Relaxed structures from a DFT study of the N vacancy at the threading edge (a-type) dislocation in AlN (P63mc)

They can include metastable forms and reference structures, such as a clean host or a free molecule. Learned potentials proposed many of the starting structures, and made any amorphous part.

The defect in the dipole's cell (Al340N339, net moment 1 μB), relaxed in r2SCAN:
679
Lattice="26.4386 0 -0.0002 1.6211 26.9622 -0.0001 0 0 9.9566" pbc="T T T"
Al 23.774 21.642 0.005
Al 23.709 18.847 0.136
N 9.008 9.062 1.821
N 22.271 16.258 1.848
N 18.875 0.221 1.901
N 22.144 0.158 1.902
N 25.423 0.214 1.901
N 2.316 0.379 1.899
N 15.563 0.395 1.899
N 5.651 0.562 1.899
N 12.247 0.581 1.899
N 8.953 0.657 1.9
N 20.54 2.834 1.897
N 23.773 2.823 1.896
N 0.595 2.9 1.897
N 17.291 2.931 1.898
N 3.912 3.063 1.898
N 13.991 3.105 1.899
N 7.278 3.281 1.9
N 10.635 3.31 1.901
N 18.991 5.542 1.893
N 22.171 5.483 1.891
N 25.356 5.504 1.892
N 2.137 5.61 1.897
N 15.784 5.674 1.898
N 5.428 5.821 1.904
N 12.498 5.893 1.906
N 8.994 6.248 1.93
N 20.664 8.205 1.883
N 23.727 8.174 1.883
N 26.785 8.244 1.882
N 17.628 8.325 1.884
N 3.353 8.419 1.88
N 14.648 8.514 1.88
N 6.239 8.709 1.858
N 11.788 8.791 1.855
N 22.213 10.886 1.873
N 25.203 10.907 1.873
N 19.242 11.001 1.877
N 1.719 11.07 1.875
N 16.309 11.199 1.878
N 4.619 11.336 1.872
N 13.406 11.423 1.871
N 7.508 11.61 1.857
N 10.504 11.639 1.856
N 23.706 13.562 1.861
N 20.766 13.658 1.868
N 26.638 13.709 1.869
N 17.863 13.892 1.877
N 3.091 13.992 1.875
N 14.944 14.094 1.875
N 6.013 14.223 1.87
N 9.008 14.316 1.868
N 12.008 14.269 1.87
N 25.144 16.292 1.851
N 1.551 16.647 1.873
N 19.424 16.576 1.872
N 16.494 16.773 1.876
N 4.492 16.864 1.874
N 13.531 16.925 1.876
N 7.492 16.98 1.875
N 10.52 16.999 1.875
N 21.183 19.24 1.86
N 26.249 19.278 1.865
N 18.183 19.429 1.877
N 2.83 19.485 1.878
N 5.895 19.616 1.881
N 15.149 19.57 1.881
N 8.987 19.675 1.882
N 12.078 19.658 1.882
N 20.245 21.952 1.903
N 27.258 21.981 1.904
N 16.957 22.146 1.893
N 4.122 22.176 1.894
N 7.353 22.292 1.89
N 10.552 22.325 1.89
N 13.744 22.274 1.891
N 22.098 24.459 1.909
N 25.417 24.465 1.909
N 2.341 24.665 1.9
N 18.753 24.655 1.9
N 5.663 24.845 1.896
N 15.451 24.841 1.896
N 8.939 24.951 1.895
N 12.189 24.951 1.895
N 23.753 21.695 1.954
Al 22.427 18.009 2.431
Al 25 18.048 2.434
Al 18.899 2.03 2.476
Al 22.153 1.968 2.476
Al 25.413 2.02 2.476
Al 2.282 2.175 2.477
Al 15.608 2.195 2.476
Al 5.624 2.365 2.476
Al 12.282 2.389 2.475
Al 8.96 2.473 2.475
Al 20.568 4.634 2.477
Al 23.767 4.621 2.477
Al 0.547 4.696 2.478
Al 17.36 4.731 2.478
Al 3.817 4.853 2.481
Al 14.1 4.899 2.479
Al 7.163 5.066 2.506
Al 10.733 5.11 2.494
Al 19.107 7.339 2.48
Al 22.187 7.279 2.479
Al 25.279 7.299 2.48
Al 1.914 7.402 2.482
Al 16.062 7.469 2.482
Al 4.924 7.59 2.484
Al 13.085 7.659 2.483
Al 7.772 7.904 2.487
Al 10.284 7.96 2.494
Al 20.697 9.995 2.478
Al 23.715 9.962 2.478
Al 26.728 10.035 2.478
Al 17.714 10.124 2.478
Al 3.254 10.215 2.477
Al 14.777 10.316 2.476
Al 6.156 10.492 2.472
Al 11.882 10.564 2.473
Al 9.014 10.762 2.471
Al 22.214 12.661 2.474
Al 25.209 12.682 2.474
Al 19.252 12.79 2.475
Al 1.723 12.86 2.475
Al 16.339 13.003 2.474
Al 4.622 13.129 2.473
Al 13.423 13.211 2.474
Al 7.532 13.363 2.476
Al 10.498 13.39 2.476
Al 23.716 15.31 2.471
Al 20.766 15.431 2.474
Al 26.659 15.484 2.475
Al 17.892 15.695 2.472
Al 3.091 15.79 2.472
Al 14.966 15.889 2.474
Al 6.022 16 2.476
Al 12.008 16.044 2.475
Al 9.011 16.087 2.476
Al 1.41 18.441 2.466
Al 19.592 18.372 2.461
Al 4.404 18.648 2.473
Al 16.616 18.568 2.471
Al 13.588 18.711 2.473
Al 7.457 18.761 2.474
Al 10.528 18.78 2.474
Al 21.832 20.963 2.464
Al 25.659 21.004 2.467
Al 18.523 21.201 2.464
Al 2.541 21.255 2.467
Al 5.771 21.398 2.471
Al 12.133 21.444 2.472
Al 15.31 21.354 2.47
Al 8.961 21.46 2.472
Al 23.756 23.567 2.464
Al 20.373 23.746 2.47
Al 27.148 23.773 2.471
Al 17.056 23.936 2.471
Al 4.044 23.962 2.472
Al 7.323 24.082 2.473
Al 10.563 24.117 2.473
Al 13.795 24.066 2.472
Al 22.121 26.287 2.473
Al 25.408 26.292 2.474
Al 2.303 26.462 2.475
Al 18.804 26.456 2.475
Al 5.637 26.64 2.474
Al 15.49 26.64 2.473
Al 8.939 26.752 2.473
Al 12.206 26.753 2.473
N 7.738 7.823 4.342
N 10.312 7.858 4.344
N 9.018 10.732 4.329
N 23.719 15.309 4.348
N 22.294 17.978 4.299
N 25.126 18.03 4.305
N 19.54 18.345 4.347
N 22.154 1.99 4.387
N 25.417 2.047 4.387
N 18.897 2.053 4.387
N 2.286 2.206 4.387
N 15.606 2.22 4.388
N 5.63 2.395 4.391
N 12.279 2.414 4.391
N 8.961 2.497 4.391
N 20.57 4.647 4.381
N 23.767 4.636 4.381
N 0.545 4.715 4.382
N 17.364 4.744 4.383
N 3.815 4.876 4.386
N 14.106 4.917 4.387
N 7.189 5.106 4.393
N 10.727 5.136 4.394
N 19.113 7.336 4.372
N 22.188 7.28 4.372
N 25.275 7.3 4.372
N 1.902 7.398 4.37
N 16.079 7.457 4.37
N 4.896 7.568 4.363
N 13.12 7.629 4.364
N 20.694 9.986 4.366
N 23.716 9.957 4.366
N 26.733 10.025 4.366
N 17.71 10.106 4.367
N 3.262 10.197 4.365
N 14.774 10.293 4.366
N 6.162 10.464 4.355
N 11.88 10.532 4.354
N 22.212 12.651 4.359
N 25.217 12.673 4.359
N 1.74 12.84 4.362
N 19.239 12.769 4.362
N 16.325 12.978 4.366
N 4.64 13.106 4.362
N 13.411 13.188 4.362
N 7.544 13.342 4.352
N 10.493 13.37 4.352
N 20.749 15.406 4.353
N 26.678 15.464 4.355
N 17.877 15.667 4.362
N 3.109 15.765 4.362
N 14.955 15.868 4.366
N 6.035 15.984 4.362
N 12.001 16.03 4.363
N 9.013 16.075 4.361
N 1.456 18.423 4.353
N 4.419 18.64 4.367
N 16.6 18.553 4.367
N 13.583 18.704 4.37
N 7.46 18.759 4.369
N 10.527 18.778 4.37
N 21.876 20.931 4.412
N 25.629 20.994 4.411
N 18.542 21.203 4.388
N 2.529 21.265 4.387
N 5.767 21.41 4.381
N 15.318 21.361 4.382
N 8.96 21.471 4.379
N 12.135 21.452 4.379
N 23.76 23.613 4.394
N 20.382 23.77 4.389
N 27.145 23.804 4.389
N 4.044 23.99 4.386
N 17.059 23.958 4.386
N 7.325 24.104 4.383
N 10.564 24.135 4.382
N 13.795 24.085 4.383
N 22.119 26.317 4.393
N 25.414 26.325 4.392
N 2.307 26.495 4.389
N 18.802 26.483 4.389
N 5.642 26.671 4.388
N 15.487 26.666 4.388
N 8.941 26.777 4.387
N 12.205 26.776 4.387
Al 5.419 5.83 4.941
Al 12.515 5.899 4.938
Al 9.005 6.305 4.863
Al 9.012 9.002 4.941
Al 22.145 0.187 4.966
Al 25.429 0.248 4.965
Al 18.87 0.251 4.964
Al 2.32 0.412 4.964
Al 15.561 0.422 4.963
Al 5.654 0.59 4.962
Al 12.245 0.603 4.961
Al 8.954 0.678 4.96
Al 23.774 2.845 4.964
Al 0.598 2.926 4.962
Al 20.54 2.854 4.964
Al 17.291 2.953 4.962
Al 3.913 3.092 4.96
Al 13.992 3.128 4.959
Al 7.28 3.311 4.953
Al 10.636 3.332 4.953
Al 22.172 5.494 4.963
Al 25.354 5.517 4.962
Al 2.129 5.623 4.958
Al 18.996 5.551 4.961
Al 15.796 5.682 4.956
Al 20.665 8.202 4.965
Al 23.727 8.174 4.965
Al 26.783 8.241 4.965
Al 17.632 8.315 4.964
Al 3.349 8.406 4.965
Al 14.656 8.495 4.964
Al 6.244 8.677 4.955
Al 11.784 8.751 4.955
Al 22.212 10.878 4.967
Al 25.208 10.899 4.967
Al 19.234 10.985 4.966
Al 1.731 11.055 4.966
Al 16.3 11.177 4.964
Al 4.635 11.313 4.962
Al 13.396 11.398 4.963
Al 7.524 11.58 4.96
Al 10.496 11.61 4.96
Al 20.755 13.639 4.966
Al 23.709 13.556 4.968
Al 26.654 13.692 4.966
Al 17.848 13.866 4.962
Al 3.112 13.967 4.962
Al 14.93 14.07 4.964
Al 6.031 14.201 4.963
Al 11.997 14.248 4.964
Al 9.011 14.299 4.962
Al 22.256 16.244 4.966
Al 25.16 16.283 4.967
Al 19.404 16.547 4.959
Al 1.574 16.623 4.962
Al 4.506 16.846 4.966
Al 16.483 16.752 4.964
Al 13.524 16.91 4.966
Al 7.498 16.97 4.965
Al 10.518 16.989 4.965
Al 21.082 19.195 4.968
Al 26.339 19.25 4.973
Al 18.163 19.413 4.965
Al 2.85 19.477 4.968
Al 5.9 19.616 4.967
Al 15.144 19.564 4.966
Al 8.987 19.676 4.966
Al 12.077 19.656 4.966
Al 23.778 21.81 5.01
Al 20.255 21.976 4.974
Al 27.259 22.016 4.974
Al 4.119 22.197 4.967
Al 16.965 22.161 4.966
Al 7.352 22.307 4.965
Al 10.553 22.337 4.964
Al 13.747 22.286 4.965
Al 22.097 24.501 4.971
Al 25.425 24.513 4.971
Al 2.344 24.698 4.967
Al 18.754 24.681 4.966
Al 5.665 24.871 4.965
Al 15.451 24.862 4.964
Al 8.941 24.972 4.963
Al 12.189 24.969 4.963
Al 23.694 18.753 5.084
N 6.239 8.709 6.836
N 11.788 8.791 6.833
N 9.008 9.061 6.799
N 4.62 11.335 6.85
N 13.405 11.422 6.849
N 7.508 11.609 6.836
N 10.504 11.639 6.835
N 23.706 13.581 6.842
N 20.766 13.663 6.846
N 26.637 13.716 6.846
N 6.015 14.221 6.848
N 9.008 14.315 6.846
N 12.007 14.268 6.848
N 22.261 16.292 6.832
N 25.148 16.332 6.833
N 23.691 18.987 6.828
N 21.029 19.222 6.841
N 26.383 19.275 6.847
N 18.874 0.225 6.881
N 22.144 0.163 6.88
N 25.425 0.219 6.881
N 2.316 0.381 6.877
N 15.563 0.396 6.877
N 5.651 0.563 6.877
N 12.247 0.581 6.877
N 8.953 0.657 6.878
N 20.54 2.836 6.875
N 23.773 2.825 6.875
N 0.596 2.902 6.876
N 17.291 2.933 6.876
N 3.912 3.064 6.877
N 13.991 3.106 6.877
N 7.278 3.281 6.879
N 10.635 3.31 6.88
N 18.991 5.543 6.872
N 22.171 5.485 6.87
N 25.356 5.505 6.871
N 2.137 5.611 6.875
N 15.784 5.674 6.877
N 5.428 5.821 6.882
N 12.498 5.893 6.885
N 8.994 6.248 6.908
N 20.665 8.207 6.861
N 23.727 8.177 6.861
N 26.784 8.246 6.861
N 17.628 8.325 6.862
N 3.353 8.419 6.858
N 14.648 8.513 6.858
N 22.214 10.892 6.852
N 25.202 10.913 6.852
N 19.242 11.002 6.855
N 1.718 11.073 6.853
N 16.308 11.197 6.856
N 17.859 13.887 6.854
N 3.094 13.988 6.853
N 14.942 14.092 6.853
N 1.568 16.643 6.852
N 19.403 16.567 6.85
N 16.484 16.771 6.855
N 4.5 16.862 6.853
N 13.527 16.924 6.854
N 7.495 16.979 6.853
N 10.52 16.998 6.853
N 18.129 19.43 6.852
N 2.876 19.488 6.853
N 5.91 19.618 6.858
N 15.13 19.572 6.858
N 8.99 19.676 6.859
N 12.074 19.659 6.859
N 23.774 21.783 6.904
N 20.244 21.953 6.868
N 27.269 21.991 6.869
N 16.955 22.148 6.87
N 4.126 22.18 6.87
N 7.355 22.294 6.868
N 10.552 22.326 6.868
N 13.743 22.276 6.868
N 22.098 24.472 6.892
N 25.423 24.483 6.892
N 2.343 24.669 6.878
N 18.754 24.656 6.878
N 5.664 24.846 6.874
N 15.451 24.841 6.874
N 8.94 24.952 6.873
N 12.189 24.951 6.873
Al 9.014 10.761 7.449
Al 23.715 15.342 7.447
Al 26.658 15.493 7.45
Al 21.845 20.903 7.416
Al 25.664 20.978 7.426
Al 18.523 21.196 7.437
Al 2.545 21.254 7.441
Al 5.774 21.399 7.448
Al 12.132 21.444 7.449
Al 15.308 21.355 7.446
Al 8.962 21.461 7.45
Al 17.057 23.936 7.449
Al 18.899 2.032 7.455
Al 22.153 1.97 7.455
Al 25.414 2.023 7.455
Al 2.283 2.176 7.455
Al 15.608 2.196 7.454
Al 5.624 2.365 7.455
Al 12.282 2.389 7.454
Al 8.96 2.473 7.454
Al 20.568 4.635 7.456
Al 23.767 4.623 7.456
Al 0.547 4.697 7.457
Al 17.359 4.731 7.456
Al 3.817 4.853 7.459
Al 14.1 4.899 7.458
Al 7.163 5.066 7.484
Al 10.733 5.11 7.472
Al 19.108 7.34 7.458
Al 22.188 7.28 7.457
Al 25.279 7.3 7.458
Al 1.914 7.403 7.46
Al 16.062 7.469 7.46
Al 4.924 7.59 7.462
Al 13.085 7.658 7.461
Al 7.772 7.903 7.465
Al 10.284 7.959 7.473
Al 20.698 9.998 7.456
Al 23.715 9.966 7.456
Al 26.727 10.038 7.456
Al 17.714 10.124 7.457
Al 3.253 10.216 7.456
Al 14.777 10.315 7.455
Al 6.156 10.491 7.451
Al 11.882 10.563 7.452
Al 22.216 12.669 7.453
Al 25.207 12.691 7.453
Al 19.252 12.791 7.454
Al 1.721 12.862 7.453
Al 16.336 12.999 7.453
Al 4.624 13.127 7.452
Al 13.421 13.21 7.452
Al 7.533 13.362 7.454
Al 10.498 13.389 7.454
Al 20.762 15.437 7.45
Al 17.88 15.687 7.452
Al 3.099 15.783 7.453
Al 14.96 15.886 7.452
Al 6.027 15.997 7.454
Al 12.005 16.043 7.454
Al 9.012 16.086 7.454
Al 22.308 18.045 7.466
Al 25.105 18.092 7.466
Al 1.477 18.437 7.456
Al 19.514 18.363 7.453
Al 4.429 18.648 7.454
Al 16.585 18.566 7.452
Al 13.578 18.71 7.452
Al 7.464 18.761 7.453
Al 10.527 18.78 7.452
Al 23.76 23.583 7.475
Al 20.377 23.74 7.451
Al 27.149 23.773 7.453
Al 4.045 23.964 7.451
Al 7.324 24.083 7.451
Al 10.563 24.118 7.451
Al 13.794 24.067 7.45
Al 22.12 26.293 7.457
Al 25.411 26.3 7.457
Al 2.304 26.464 7.454
Al 18.804 26.456 7.453
Al 5.637 26.641 7.452
Al 15.49 26.64 7.451
Al 8.939 26.753 7.451
Al 12.206 26.754 7.451
N 25.275 7.3 9.35
N 1.902 7.397 9.348
N 16.08 7.456 9.349
N 4.896 7.568 9.341
N 13.12 7.629 9.342
N 7.738 7.823 9.321
N 10.312 7.858 9.322
N 20.694 9.985 9.344
N 23.716 9.956 9.344
N 26.733 10.024 9.343
N 17.71 10.106 9.345
N 3.262 10.196 9.343
N 14.775 10.293 9.345
N 6.162 10.464 9.334
N 11.88 10.532 9.332
N 9.018 10.732 9.307
N 22.211 12.65 9.336
N 25.218 12.671 9.336
N 1.741 12.838 9.34
N 19.24 12.769 9.34
N 16.326 12.977 9.345
N 4.641 13.105 9.341
N 13.411 13.188 9.341
N 7.544 13.342 9.331
N 10.493 13.37 9.33
N 23.72 15.304 9.32
N 20.751 15.406 9.329
N 26.68 15.458 9.33
N 17.878 15.667 9.343
N 3.109 15.764 9.343
N 14.955 15.868 9.345
N 6.035 15.983 9.341
N 12.001 16.03 9.341
N 9.013 16.075 9.34
N 22.304 17.979 9.329
N 25.136 18.016 9.329
N 19.536 18.346 9.346
N 1.467 18.422 9.349
N 4.424 18.64 9.35
N 7.463 18.759 9.349
N 10.527 18.778 9.349
N 21.746 20.958 9.338
N 25.743 21.018 9.348
N 18.898 2.05 9.366
N 22.154 1.986 9.367
N 25.416 2.043 9.366
N 2.286 2.207 9.365
N 15.606 2.221 9.366
N 5.631 2.396 9.369
N 12.279 2.415 9.37
N 8.961 2.497 9.37
N 20.57 4.646 9.36
N 23.766 4.635 9.36
N 0.545 4.713 9.361
N 17.364 4.743 9.361
N 3.815 4.876 9.365
N 14.106 4.917 9.366
N 7.189 5.106 9.371
N 10.727 5.136 9.373
N 19.113 7.335 9.35
N 22.188 7.279 9.351
N 16.596 18.553 9.35
N 13.582 18.704 9.35
N 18.515 21.207 9.363
N 2.552 21.268 9.364
N 5.773 21.411 9.359
N 15.31 21.362 9.359
N 8.961 21.471 9.357
N 12.134 21.452 9.357
N 23.76 23.548 9.405
N 20.367 23.777 9.37
N 27.158 23.81 9.371
N 4.048 23.992 9.365
N 17.054 23.96 9.365
N 7.326 24.105 9.362
N 10.564 24.136 9.361
N 13.794 24.085 9.362
N 22.123 26.303 9.375
N 25.41 26.311 9.375
N 2.309 26.497 9.367
N 18.799 26.486 9.367
N 5.643 26.672 9.366
N 15.486 26.667 9.366
N 8.942 26.777 9.365
N 12.205 26.776 9.365
Al 9.005 6.305 9.841
Al 18.872 0.244 9.942
Al 22.145 0.179 9.944
Al 25.427 0.241 9.942
Al 2.32 0.413 9.942
Al 15.56 0.423 9.941
Al 5.654 0.59 9.94
Al 12.245 0.604 9.939
Al 8.954 0.678 9.938
Al 23.774 2.842 9.942
Al 0.597 2.925 9.941
Al 20.541 2.852 9.942
Al 17.291 2.951 9.94
Al 3.913 3.092 9.938
Al 13.992 3.128 9.937
Al 7.28 3.312 9.931
Al 10.635 3.333 9.931
Al 18.997 5.55 9.939
Al 22.172 5.493 9.941
Al 25.353 5.516 9.94
Al 2.129 5.623 9.936
Al 15.796 5.681 9.934
Al 5.42 5.83 9.919
Al 12.515 5.899 9.916
Al 20.665 8.201 9.943
Al 23.727 8.174 9.943
Al 26.783 8.24 9.943
Al 17.632 8.315 9.943
Al 3.349 8.405 9.943
Al 14.656 8.495 9.942
Al 6.244 8.677 9.933
Al 11.784 8.751 9.934
Al 9.012 9.002 9.92
Al 22.212 10.877 9.944
Al 25.208 10.898 9.944
Al 19.234 10.985 9.943
Al 1.731 11.053 9.944
Al 16.3 11.176 9.942
Al 4.635 11.313 9.94
Al 13.396 11.398 9.941
Al 7.524 11.58 9.938
Al 10.496 11.61 9.939
Al 20.756 13.64 9.943
Al 23.709 13.554 9.942
Al 26.655 13.69 9.943
Al 17.849 13.866 9.941
Al 3.111 13.966 9.941
Al 14.931 14.07 9.942
Al 6.031 14.201 9.942
Al 11.997 14.248 9.942
Al 9.011 14.299 9.941
Al 22.263 16.244 9.941
Al 25.158 16.276 9.941
Al 19.409 16.547 9.939
Al 1.57 16.622 9.94
Al 4.505 16.846 9.944
Al 16.484 16.751 9.943
Al 13.524 16.909 9.945
Al 7.498 16.969 9.944
Al 10.519 16.989 9.944
Al 21.095 19.226 9.917
Al 26.334 19.273 9.924
Al 18.161 19.419 9.944
Al 2.855 19.482 9.947
Al 5.902 19.617 9.947
Al 15.143 19.565 9.947
Al 8.988 19.676 9.945
Al 12.077 19.657 9.945
Al 20.228 21.977 9.93
Al 27.281 22.015 9.937
Al 4.127 22.199 9.944
Al 16.955 22.163 9.942
Al 7.354 22.308 9.943
Al 10.553 22.338 9.943
Al 13.744 22.286 9.943
Al 22.1 24.472 9.943
Al 25.42 24.483 9.944
Al 2.347 24.701 9.944
Al 18.75 24.685 9.942
Al 5.667 24.873 9.943
Al 15.449 24.864 9.942
Al 8.941 24.972 9.942
Al 12.189 24.97 9.941
